Relaxed surfaces of Ca3AlAs3 (Pnma)

Miller indices refer to the conventional cell with roughly a = 12.2 Å, b = 4.2 Å, c = 13.4 Å. A slab's termination, or an adsorbate's site, needn't be the most stable one. Unless it was free, the lattice is the bulk crystal's, which may come from another functional.

A (100) slab with CO added as an adsorbate (Al8As24CCa24O), relaxed in r2SCAN with the first 42 atoms held:
58
Lattice="8.3877 0 0 0 13.4191 0 0 0 27.1365" pbc="T T F"
As 3.145 8.423 6.309
As 7.339 8.423 6.309
Ca 1.048 10.48 6.403
Ca 5.242 10.48 6.403
Ca 1.048 6.787 7.472
Ca 5.242 6.787 7.472
As 3.145 11.916 7.986
As 7.339 11.916 7.986
Al 3.145 9.443 8.533
Al 7.339 9.443 8.533
Ca 3.145 1.442 8.592
Ca 7.339 1.442 8.592
As 3.145 4.581 8.628
As 7.339 4.581 8.628
As 1.048 8.737 9.823
As 5.242 8.737 9.823
Al 1.048 4.016 9.935
Al 5.242 4.016 9.935
Ca 1.048 11.953 10.076
Ca 5.242 11.953 10.076
As 1.048 1.538 10.494
As 5.242 1.538 10.494
Ca 3.145 6.687 10.99
Ca 7.339 6.687 10.99
Ca 3.145 2.889 12.017
Ca 7.339 2.889 12.017
As 1.048 5.041 12.22
As 5.242 5.041 12.22
As 3.145 11.75 12.416
As 7.339 11.75 12.416
Ca 1.048 9.599 12.62
Ca 5.242 9.599 12.62
Ca 1.048 13.397 13.647
Ca 5.242 13.397 13.647
As 3.145 8.247 14.142
As 7.339 8.247 14.142
Ca 3.145 5.243 14.56
Ca 7.339 5.243 14.56
Al 3.145 10.725 14.701
Al 7.339 10.725 14.701
As 3.145 2.028 14.814
As 7.339 2.028 14.814
As 1.049 11.312 16.009
As 5.241 11.314 16.008
Al 1.065 2.71 16.114
Al 5.226 2.708 16.114
Ca 1.11 8.19 16.105
Ca 5.179 8.192 16.108
As 1.033 5.19 16.635
As 5.26 5.188 16.634
Ca 3.145 0.072 17.176
Ca 7.34 0.077 17.17
O 3.171 7.515 17.798
C 3.167 6.365 18.076
As 1.057 1.721 18.345
As 5.234 1.72 18.346
Ca 7.341 3.735 18.252
Ca 3.146 3.837 18.314

A (100) slab with CO added as an adsorbate (Al8As24CCa24O), relaxed in r2SCAN with the first 42 atoms held:
58
Lattice="8.3877 0 0 0 13.4191 0 0 0 27.1365" pbc="T T F"
As 3.145 8.423 6.309
As 7.339 8.423 6.309
Ca 1.048 10.48 6.403
Ca 5.242 10.48 6.403
Ca 1.048 6.787 7.472
Ca 5.242 6.787 7.472
As 3.145 11.916 7.986
As 7.339 11.916 7.986
Al 3.145 9.443 8.533
Al 7.339 9.443 8.533
Ca 3.145 1.442 8.592
Ca 7.339 1.442 8.592
As 3.145 4.581 8.628
As 7.339 4.581 8.628
As 1.048 8.737 9.823
As 5.242 8.737 9.823
Al 1.048 4.016 9.935
Al 5.242 4.016 9.935
Ca 1.048 11.953 10.076
Ca 5.242 11.953 10.076
As 1.048 1.538 10.494
As 5.242 1.538 10.494
Ca 3.145 6.687 10.99
Ca 7.339 6.687 10.99
Ca 3.145 2.889 12.017
Ca 7.339 2.889 12.017
As 1.048 5.041 12.22
As 5.242 5.041 12.22
As 3.145 11.75 12.416
As 7.339 11.75 12.416
Ca 1.048 9.599 12.62
Ca 5.242 9.599 12.62
Ca 1.048 13.397 13.647
Ca 5.242 13.397 13.647
As 3.145 8.247 14.142
As 7.339 8.247 14.142
Ca 3.145 5.243 14.56
Ca 7.339 5.243 14.56
Al 3.145 10.725 14.701
Al 7.339 10.725 14.701
As 3.145 2.028 14.814
As 7.339 2.028 14.814
Ca 1.048 8.155 16.047
Ca 5.242 8.155 16.049
As 1.048 11.29 16.009
As 5.242 11.295 16.015
Al 1.052 2.742 16.103
Al 5.24 2.757 16.095
As 1.049 5.212 16.639
As 5.244 5.202 16.656
Ca 3.131 0.085 17.159
Ca 7.355 0.086 17.156
As 1.05 1.707 18.321
As 5.246 1.725 18.317
Ca 3.117 3.797 18.287
Ca 7.38 3.797 18.273
C 5.046 4.171 19.899
O 6.073 4.403 20.382

A (100) slab with CO added as an adsorbate (Al8As24CCa24O), relaxed in r2SCAN with the first 42 atoms held:
58
Lattice="8.3877 0 0 0 13.4191 0 0 0 27.1365" pbc="T T F"
As 3.145 8.423 6.309
As 7.339 8.423 6.309
Ca 1.048 10.48 6.403
Ca 5.242 10.48 6.403
Ca 1.048 6.787 7.472
Ca 5.242 6.787 7.472
As 3.145 11.916 7.986
As 7.339 11.916 7.986
Al 3.145 9.443 8.533
Al 7.339 9.443 8.533
Ca 3.145 1.442 8.592
Ca 7.339 1.442 8.592
As 3.145 4.581 8.628
As 7.339 4.581 8.628
As 1.048 8.737 9.823
As 5.242 8.737 9.823
Al 1.048 4.016 9.935
Al 5.242 4.016 9.935
Ca 1.048 11.953 10.076
Ca 5.242 11.953 10.076
As 1.048 1.538 10.494
As 5.242 1.538 10.494
Ca 3.145 6.687 10.99
Ca 7.339 6.687 10.99
Ca 3.145 2.889 12.017
Ca 7.339 2.889 12.017
As 1.048 5.041 12.22
As 5.242 5.041 12.22
As 3.145 11.75 12.416
As 7.339 11.75 12.416
Ca 1.048 9.599 12.62
Ca 5.242 9.599 12.62
Ca 1.048 13.397 13.647
Ca 5.242 13.397 13.647
As 3.145 8.247 14.142
As 7.339 8.247 14.142
Ca 3.145 5.243 14.56
Ca 7.339 5.243 14.56
Al 3.145 10.725 14.701
Al 7.339 10.725 14.701
As 3.145 2.028 14.814
As 7.339 2.028 14.814
Ca 1.049 8.155 16.045
Ca 5.242 8.154 16.046
As 1.049 11.289 16.009
As 5.242 11.289 16.01
Al 1.042 2.741 16.103
Al 5.249 2.74 16.104
As 1.055 5.209 16.647
As 5.236 5.209 16.647
Ca 3.146 0.069 17.158
Ca 7.34 0.083 17.158
Ca 3.146 3.772 18.233
As 1.052 1.706 18.324
As 5.241 1.706 18.325
Ca 7.34 3.815 18.255
C 7.357 2.814 20.641
O 7.363 2.157 21.565
